Relaxed point defects in Sr3WO6 (Cc)

Each is one defect in a periodic cell, named by the atoms that it adds and removes. Nearby atoms may have rearranged, and its site needn't be the most stable one. Unless it was free, the lattice is the bulk crystal's, which may come from another functional.

Mo in place of one W atom (MoO36Sr18W5, charge -4, atomic moments summing to 3.6 μB), loosely relaxed in r2SCAN:
60
Lattice="-10.0741 0 0.0127 -5.037 8.846 0.0063 3.2475 0 -9.6508" pbc="T T T"
Sr -7.571 7.567 -9.192
O -10.036 8.431 -8.806
O -1.775 1.681 -8.695
Sr -8.633 4.187 -8.592
O -6.261 5.413 -8.645
Sr -3.922 7.012 -8.63
O -1.378 6.187 -8.5
O 0.914 1.651 -8.3
O -6.354 2.821 -7.93
O -3.76 4.305 -7.934
Sr -4.055 1.722 -7.792
O -5.828 8.41 -7.504
W -0.603 1.45 -7.172
W -5.584 4.516 -7.158
O -8.997 6.387 -7.246
W -10.675 7.395 -7.249
O -12.296 8.411 -7.152
O -0.448 3.378 -6.861
O -9.713 8.714 -6.179
O -4.763 5.965 -6.12
O -2.188 1.489 -6.036
Sr -7.375 1.865 -5.957
O -7.185 4.506 -6.04
O -4.88 3.257 -5.748
Sr -2.582 4.303 -5.735
O -11.256 6.443 -5.655
O 0.446 1.019 -5.601
Sr -7.309 7.641 -5.573
Sr -9.343 4.772 -5.199
Sr -3.522 7.659 -4.873
Sr -4.348 1.517 -4.353
O -6.699 0.521 -3.994
Sr -5.886 4.833 -3.8
O -8.17 6.142 -3.691
O -5.63 7.515 -3.652
O -8.038 2.87 -3.478
O -2.571 3.002 -3.502
Sr -0.73 1.263 -3.414
O -3.308 5.583 -3.27
O -3.024 0.069 -3.236
O -10.671 4.86 -3.215
Sr -10.39 7.35 -3.051
O -5.548 2.625 -2.465
W -7.168 1.549 -2.345
W -2.147 4.378 -2.262
Mo -7.22 7.325 -2.29
O -8.746 0.477 -2.203
O -6.082 0.268 -1.452
Sr -8.87 4.616 -1.458
O -6.408 5.622 -1.383
O -10.955 3.089 -1.294
Sr -4.145 7.021 -1.254
O -11.802 5.938 -1.055
Sr -3.514 1.154 -0.98
O -8.865 7.255 -1.007
O -3.336 3.831 -0.897
O -6.36 8.535 -0.88
O -7.682 2.46 -0.734
Sr -5.568 3.858 -0.115
Sr -9.959 1.268 0.012

Mo in place of one W atom (MoO36Sr18W5, charge -3, atomic moments summing to 2.7 μB), loosely relaxed in r2SCAN:
60
Lattice="-10.0741 0 0.0127 -5.037 8.846 0.0063 3.2475 0 -9.6508" pbc="T T T"
Sr -7.535 7.593 -9.18
O -10.055 8.401 -8.824
O -1.764 1.629 -8.725
Sr -8.629 4.195 -8.594
O -6.179 5.482 -8.587
Sr -3.927 7.076 -8.613
O -1.443 6.18 -8.461
O 0.92 1.633 -8.325
O -6.356 2.894 -7.937
O -3.781 4.164 -7.903
Sr -4.047 1.662 -7.791
O -5.835 8.402 -7.441
O -9.006 6.37 -7.291
W -0.596 1.455 -7.188
W -10.683 7.38 -7.25
W -5.538 4.532 -7.129
O -12.272 8.443 -7.138
O -0.397 3.385 -6.892
O -9.675 8.688 -6.188
O -4.637 5.926 -6.147
O -2.171 1.571 -6.039
Sr -7.371 1.875 -5.955
O -7.098 4.669 -6.015
Sr -2.539 4.286 -5.752
O -4.93 3.224 -5.73
O 0.453 1.035 -5.614
O -11.232 6.442 -5.639
Sr -7.328 7.656 -5.543
Sr -9.305 4.799 -5.231
Sr -3.539 7.697 -4.852
Sr -4.395 1.458 -4.349
O -6.718 0.501 -4.01
Sr -5.9 4.76 -3.743
O -8.256 6.196 -3.632
O -5.642 7.397 -3.619
Sr -0.732 1.431 -3.488
O -7.974 2.887 -3.525
O -2.769 3.089 -3.456
O -2.883 0.158 -3.262
O -10.662 4.617 -3.308
O -3.129 5.731 -3.21
Sr -10.51 7.256 -3.057
W -7.211 1.516 -2.351
O -5.542 2.53 -2.393
O -8.84 0.517 -2.27
W -2.145 4.377 -2.259
Mo -7.217 7.343 -2.3
O -6.253 0.157 -1.469
Sr -8.903 4.646 -1.451
O -6.476 5.59 -1.382
O -11.101 3.004 -1.303
Sr -4.177 7.026 -1.231
O -11.538 5.812 -1.079
Sr -3.442 1.219 -1.015
O -8.849 7.366 -1.038
O -3.385 4.012 -0.88
O -6.316 8.465 -0.868
O -7.74 2.454 -0.758
Sr -5.607 3.828 -0.117
Sr -9.963 1.263 0.012

Mo in place of one W atom (MoO36Sr18W5, charge +1, atomic moments summing to 0.8 μB), loosely relaxed in r2SCAN:
60
Lattice="-10.0741 0 0.0127 -5.037 8.846 0.0063 3.2475 0 -9.6508" pbc="T T T"
Sr -7.776 7.489 -9.171
O -10.151 8.324 -8.85
Sr -9.157 4.272 -8.532
Sr -4.038 7.002 -8.464
O -1.335 5.928 -8.356
O 0.915 1.686 -8.339
O -1.693 2.435 -8.345
O -6.374 5.656 -8.279
O -4.047 4.367 -8.192
O -6.414 2.957 -7.975
O -5.956 8.65 -8.019
Sr -4.021 1.633 -7.943
W -10.717 7.39 -7.189
O -2.338 8.275 -7.235
W -0.535 1.46 -7.112
W -5.612 4.434 -7.088
O -8.985 6.471 -7.14
O -4.963 0.04 -6.304
O -0.073 3.183 -6.31
Sr -2.361 4.297 -6.262
O -4.619 5.908 -6.148
O -2.108 1.22 -6.006
Sr -7.342 1.719 -5.966
O -4.727 3.134 -5.895
Sr -6.845 7.387 -5.943
O 0.45 0.615 -5.737
O -6.907 4.674 -5.741
O -11.236 6.434 -5.595
Sr -9.16 4.978 -5.02
Sr -3.365 7.578 -4.834
Sr -4.111 1.266 -4.392
O -6.669 0.44 -3.952
O -8.457 7.166 -3.964
Sr -5.257 4.622 -3.799
Sr -0.425 1.768 -3.68
O -2.638 3.24 -3.714
O -8.112 2.722 -3.569
O -5.837 7.246 -3.614
O -10.485 4.739 -3.067
O -3.028 5.809 -3.148
Sr -10.767 7.212 -2.96
O -2.404 0.481 -2.61
O -5.587 2.525 -2.497
Mo -7.334 7.496 -2.52
W -7.253 1.487 -2.394
O -8.831 0.397 -2.28
W -2.101 4.303 -2.294
O -6.613 5.806 -1.633
O -6.165 0.246 -1.332
O -11.176 2.967 -1.316
O -8.796 7.195 -1.338
Sr -3.993 6.932 -1.152
O -3.539 3.969 -1.109
Sr -9.159 4.557 -0.956
O -11.654 5.712 -0.925
O -6.237 7.932 -0.857
Sr -3.88 1.312 -0.781
O -7.798 2.421 -0.787
Sr -5.799 3.95 -0.347
Sr -10.162 1.157 0.013

V in place of one W atom (O36Sr18VW5, charge -1), loosely relaxed in r2SCAN:
60
Lattice="-10.0741 0 0.0127 -5.037 8.846 0.0063 3.2475 0 -9.6508" pbc="T T T"
Sr -6.967 1.116 -9.591
Sr -7.729 7.521 -9.146
O -10.135 8.34 -8.853
Sr -8.939 4.241 -8.515
O 0.887 1.687 -8.375
O -1.75 2.312 -8.423
O -1.408 5.994 -8.383
Sr -4.046 6.991 -8.427
O -4.088 4.37 -8.19
O -6.365 5.652 -8.24
O -6.441 3 -8.016
Sr -4.083 1.711 -7.932
O -5.938 8.607 -7.886
V -5.658 4.421 -7.16
O -9.002 6.447 -7.164
W -10.717 7.389 -7.196
O -12.385 8.334 -7.209
W -0.554 1.491 -7.111
O -0.104 3.265 -6.441
O -4.911 0.009 -6.307
Sr -2.48 4.314 -6.235
O -4.609 5.929 -6.102
O -2.089 1.328 -5.968
Sr -7.285 1.825 -5.932
O -4.775 3.117 -5.92
Sr -6.805 7.275 -5.889
O -6.921 4.62 -5.834
O 0.489 0.723 -5.719
O -11.243 6.434 -5.604
Sr -9.155 4.947 -5.011
Sr -3.37 7.614 -4.826
Sr -4.107 1.288 -4.409
O -6.628 0.446 -3.963
Sr -5.321 4.639 -3.893
O -8.383 7.012 -3.887
O -2.639 3.261 -3.693
Sr -0.504 1.618 -3.605
O -8.113 2.687 -3.588
O -5.727 7.328 -3.542
O -3.001 5.826 -3.128
O -10.475 4.745 -3.046
Sr -10.679 7.227 -2.949
O -2.53 0.405 -2.707
O -5.555 2.521 -2.503
W -7.221 1.497 -2.394
W -7.246 7.378 -2.371
O -8.785 0.392 -2.263
W -2.09 4.325 -2.281
O -6.829 5.523 -1.931
O -6.143 0.233 -1.346
O -11.165 2.95 -1.319
O -8.799 7.208 -1.206
O -3.496 3.989 -1.055
Sr -4.001 6.975 -1.149
Sr -9.103 4.562 -0.942
O -11.618 5.73 -0.909
Sr -3.819 1.296 -0.829
O -7.75 2.428 -0.798
O -6.238 7.958 -0.83
Sr -5.779 3.998 -0.342

V in place of one W atom (O36Sr18VW5, charge +1), loosely relaxed in r2SCAN:
60
Lattice="-10.0741 0 0.0127 -5.037 8.846 0.0063 3.2475 0 -9.6508" pbc="T T T"
Sr -6.806 1.404 -9.513
Sr -7.472 7.023 -9.119
O -6.673 4.217 -8.776
O -10.079 8.166 -8.8
Sr -9.302 4.131 -8.714
O -1.365 2.488 -8.578
Sr -3.94 7.545 -8.325
Sr -3.661 1.268 -8.182
O 1.044 1.355 -8.17
O -1.391 5.885 -8.162
O -6.318 8.767 -7.887
O -3.975 3.954 -7.534
O -5.811 2.15 -7.376
V -5.704 3.936 -7.351
O -5.638 6.008 -7.294
O -8.889 6.126 -7.259
W -0.577 1.517 -7.114
W -10.521 7.28 -7.121
O -12.11 8.298 -6.93
O 0.136 3.177 -6.461
O -9.347 8.522 -6.256
O -4.779 6.407 -6.167
O -2.151 1.745 -6.051
Sr -7.625 1.75 -5.857
Sr -2.136 4.362 -5.942
O 0.206 0.569 -5.653
O -6.478 4.043 -5.743
Sr -7.002 7.623 -5.685
O -10.942 6.422 -5.451
Sr -8.912 4.813 -5.108
Sr -3.354 7.708 -4.747
Sr -4.369 1.494 -4.642
O -6.63 0.52 -3.918
O -3.22 3.475 -3.792
Sr -5.411 4.776 -3.551
Sr -0.609 1.58 -3.494
O -10.756 4.243 -3.477
O -8.276 6.387 -3.498
O -8.156 2.796 -3.402
O -5.748 7.419 -3.429
O -2.945 5.996 -3.21
O -2.907 0.193 -3.113
Sr -10.592 7.258 -3.038
O -5.597 2.533 -2.407
W -2.265 4.354 -2.416
O -8.804 0.45 -2.254
W -7.203 1.496 -2.273
W -7.239 7.451 -2.246
Sr -9.001 4.514 -1.588
O -6.615 5.756 -1.542
O -1.655 2.79 -1.431
O -6.231 0.215 -1.207
O -3.756 4.444 -1.213
O -11.363 5.576 -1.248
Sr -4.064 7.059 -1.164
Sr -3.825 1.275 -0.984
O -8.745 7.355 -1.024
O -6.289 8.398 -0.904
O -7.78 2.473 -0.694
Sr -5.894 4.14 -0.005

V in place of one W atom (O36Sr18VW5, charge +3), loosely relaxed in r2SCAN:
60
Lattice="-10.0741 0 0.0127 -5.037 8.846 0.0063 3.2475 0 -9.6508" pbc="T T T"
Sr -7.024 1.122 -9.458
Sr -7.688 7.575 -9.13
O -10.121 8.42 -8.698
O -1.73 2.291 -8.469
Sr -8.975 4.302 -8.508
O -1.284 5.896 -8.459
Sr -4.139 7.062 -8.509
O 0.932 1.733 -8.286
O -6.46 5.66 -8.181
O -4.061 4.409 -8.118
O -6.406 2.992 -7.969
O -5.939 8.623 -7.877
Sr -4.059 1.691 -7.776
W -10.818 7.243 -7.302
O -2.341 8.252 -7.318
W -0.583 1.49 -7.131
O -9.002 6.642 -7.093
W -5.638 4.467 -7.005
O -0.106 3.223 -6.339
Sr -2.427 4.222 -6.104
O -4.724 5.922 -6.055
O -5.234 0.031 -5.98
O -2.171 1.376 -5.996
Sr -7.464 1.811 -6.035
O -4.737 3.156 -5.846
O 0.361 0.637 -5.721
O -6.983 4.488 -5.668
O -11.285 6.36 -5.695
Sr -6.772 7.489 -5.743
Sr -9.193 5.092 -5.069
Sr -3.328 7.608 -4.917
O -6.13 0.154 -4.773
Sr -4.025 1.329 -4.321
O -8.303 7.033 -3.849
Sr -0.638 1.793 -3.725
Sr -5.261 4.697 -3.712
O -2.726 3.328 -3.647
O -8.128 2.138 -3.521
O -5.61 7.242 -3.409
O -2.849 5.927 -3.154
O -10.418 4.606 -3.051
O -8.496 0.746 -3.041
Sr -10.589 7.17 -2.998
O -2.412 0.401 -2.711
O -5.608 2.395 -2.379
W -2.071 4.394 -2.264
W -7.187 7.376 -2.321
V -7.083 1.556 -2.007
O -6.936 5.482 -1.883
O -6.547 0.006 -1.492
O -1.267 2.93 -1.257
Sr -3.88 7.013 -1.178
O -8.766 7.312 -1.152
O -3.59 4.192 -1.131
Sr -9.149 4.621 -0.874
O -11.538 5.726 -0.9
Sr -3.521 1.497 -0.843
O -6.127 7.934 -0.803
O -7.79 2.337 -0.669
Sr -5.779 4.073 -0.248

V in place of one W atom (O36Sr18VW5, charge +2, atomic moments summing to 0.8 μB), loosely relaxed in r2SCAN:
60
Lattice="-10.0741 0 0.0127 -5.037 8.846 0.0063 3.2475 0 -9.6508" pbc="T T T"
Sr -7.04 1.141 -9.427
Sr -7.751 7.534 -9.152
O -10.131 8.407 -8.714
Sr -9.002 4.27 -8.554
O -1.293 5.885 -8.473
Sr -4.149 7.067 -8.524
O -1.746 2.388 -8.355
O 0.894 1.714 -8.302
O -6.471 5.611 -8.277
O -4.055 4.415 -8.135
O -6.397 2.952 -7.905
O -5.973 8.657 -7.948
Sr -4.076 1.693 -7.806
W -10.826 7.235 -7.316
O -2.342 8.243 -7.318
W -0.584 1.49 -7.095
O -9.013 6.623 -7.097
W -5.636 4.485 -7.049
O -0.069 3.197 -6.311
Sr -2.409 4.197 -6.094
O -4.761 5.98 -6.122
O -5.203 0.024 -6.004
O -2.171 1.288 -5.992
Sr -7.498 1.898 -5.924
O -4.72 3.209 -5.83
Sr -6.827 7.493 -5.781
O 0.38 0.609 -5.707
O -6.994 4.574 -5.726
O -11.3 6.351 -5.703
Sr -9.208 5.075 -5.025
Sr -3.322 7.574 -4.89
O -6.127 0.177 -4.815
Sr -4.027 1.366 -4.31
Sr -5.376 4.709 -3.759
O -8.347 7.063 -3.839
O -2.496 3.2 -3.696
Sr -0.503 1.631 -3.587
O -8.124 2.448 -3.476
O -5.666 7.374 -3.455
O -3.044 5.732 -3.217
O -10.458 4.789 -3.028
Sr -10.699 7.261 -2.971
O -7.981 0.043 -2.569
O -2.482 0.445 -2.648
O -5.613 2.503 -2.459
W -2.078 4.328 -2.284
W -7.233 7.426 -2.325
V -7.177 1.715 -2.188
O -6.86 5.556 -1.869
O -6.165 0.261 -1.422
O -11.157 2.988 -1.258
Sr -3.955 6.997 -1.252
O -3.526 3.963 -1.11
O -8.784 7.304 -1.15
Sr -9.129 4.607 -0.973
O -11.696 5.776 -0.941
Sr -3.759 1.316 -0.772
O -6.162 7.992 -0.807
O -7.815 2.403 -0.732
Sr -5.767 4.046 -0.284

V in place of one W atom (O36Sr18VW5, charge -2, atomic moments summing to 0.9 μB), relaxed in r2SCAN:
60
Lattice="-10.0741 0 0.0127 -5.037 8.846 0.0063 3.2475 0 -9.6508" pbc="T T T"
Sr -6.989 1.114 -9.578
Sr -7.74 7.518 -9.134
O -10.152 8.336 -8.86
Sr -8.789 4.228 -8.485
O 0.865 1.692 -8.39
O -1.781 2.316 -8.402
O -1.437 6.009 -8.387
Sr -4.086 6.982 -8.414
O -6.412 5.698 -8.298
O -4.083 4.383 -8.217
O -6.477 2.967 -8.076
Sr -4.132 1.737 -7.932
O -5.95 8.634 -7.896
O -9.033 6.428 -7.163
W -10.734 7.384 -7.2
O -12.389 8.347 -7.207
W -0.556 1.507 -7.105
V -5.629 4.438 -7.127
O -0.119 3.289 -6.455
O -9.928 8.834 -6.31
Sr -2.503 4.322 -6.243
O -4.593 5.981 -6.085
Sr -7.241 1.855 -5.95
O -2.06 1.307 -5.933
O -4.748 3.059 -5.875
Sr -6.801 7.232 -5.933
O -6.941 4.598 -5.812
O 0.518 0.756 -5.729
O -11.26 6.438 -5.598
Sr -9.163 4.949 -5.006
Sr -3.371 7.637 -4.818
Sr -4.089 1.26 -4.408
O -6.603 0.446 -3.97
Sr -5.304 4.628 -3.914
O -8.386 7.033 -3.898
O -2.617 3.261 -3.695
Sr -0.502 1.613 -3.61
O -8.112 2.669 -3.598
O -5.731 7.345 -3.548
O -3.017 5.816 -3.137
O -10.463 4.753 -3.023
Sr -10.679 7.222 -2.943
O -2.513 0.415 -2.681
O -5.546 2.519 -2.501
W -7.213 1.495 -2.405
W -7.247 7.376 -2.375
O -8.77 0.37 -2.285
W -2.085 4.322 -2.273
O -6.831 5.523 -1.942
O -6.143 0.225 -1.351
O -11.156 2.942 -1.33
O -8.807 7.224 -1.223
Sr -4.004 6.966 -1.148
O -3.479 3.968 -1.043
O -11.651 5.749 -0.929
Sr -3.835 1.282 -0.813
O -7.738 2.423 -0.816
Sr -9.113 4.56 -0.839
O -6.242 7.936 -0.825
Sr -5.768 4.002 -0.339

V in place of one W atom (O36Sr18VW5, atomic moments summing to 0.9 μB), loosely relaxed in r2SCAN:
60
Lattice="-10.0741 0 0.0127 -5.037 8.846 0.0063 3.2475 0 -9.6508" pbc="T T T"
Sr -7.729 7.488 -9.169
O -10.118 8.351 -8.847
Sr -9.113 4.275 -8.551
Sr -4.073 7.084 -8.497
O 0.895 1.676 -8.373
O -1.721 2.398 -8.384
O -1.299 5.966 -8.43
O -6.345 5.623 -8.247
O -6.405 2.995 -8.014
O -4.022 4.513 -8.049
Sr -4.059 1.679 -7.903
O -5.982 8.635 -7.928
O -8.971 6.429 -7.164
W -10.693 7.369 -7.212
O -12.366 8.304 -7.214
W -0.538 1.486 -7.12
V -5.747 4.394 -7.117
O -0.052 3.222 -6.381
O -9.898 8.811 -6.288
O -4.498 5.846 -6.238
Sr -2.405 4.22 -6.14
O -2.093 1.322 -5.975
Sr -7.315 1.778 -5.941
O -4.815 3.109 -5.912
Sr -6.916 7.404 -5.883
O -6.883 4.712 -5.794
O 0.472 0.659 -5.741
O -11.235 6.406 -5.63
Sr -9.138 4.961 -5.003
Sr -3.329 7.601 -4.855
Sr -4.128 1.27 -4.391
O -6.671 0.438 -3.952
O -8.412 7.054 -3.897
Sr -5.322 4.592 -3.825
O -2.667 3.243 -3.705
Sr -0.498 1.647 -3.638
O -8.096 2.705 -3.588
O -5.744 7.272 -3.615
O -3.01 5.823 -3.17
O -10.501 4.732 -3.082
Sr -10.69 7.226 -2.957
O -2.499 0.409 -2.711
O -5.564 2.509 -2.476
W -7.241 1.509 -2.374
W -7.24 7.378 -2.394
W -2.111 4.32 -2.301
O -8.826 0.447 -2.228
O -6.865 5.515 -1.952
O -6.177 0.228 -1.345
O -11.206 2.959 -1.328
Sr -3.963 6.996 -1.173
O -8.791 7.225 -1.217
O -3.556 4.014 -1.111
Sr -9.141 4.575 -0.985
Sr -3.845 1.305 -0.85
O -11.636 5.72 -0.936
O -6.205 7.938 -0.869
O -7.75 2.464 -0.766
Sr -5.799 4.049 -0.313
Sr -10.189 1.128 0.009
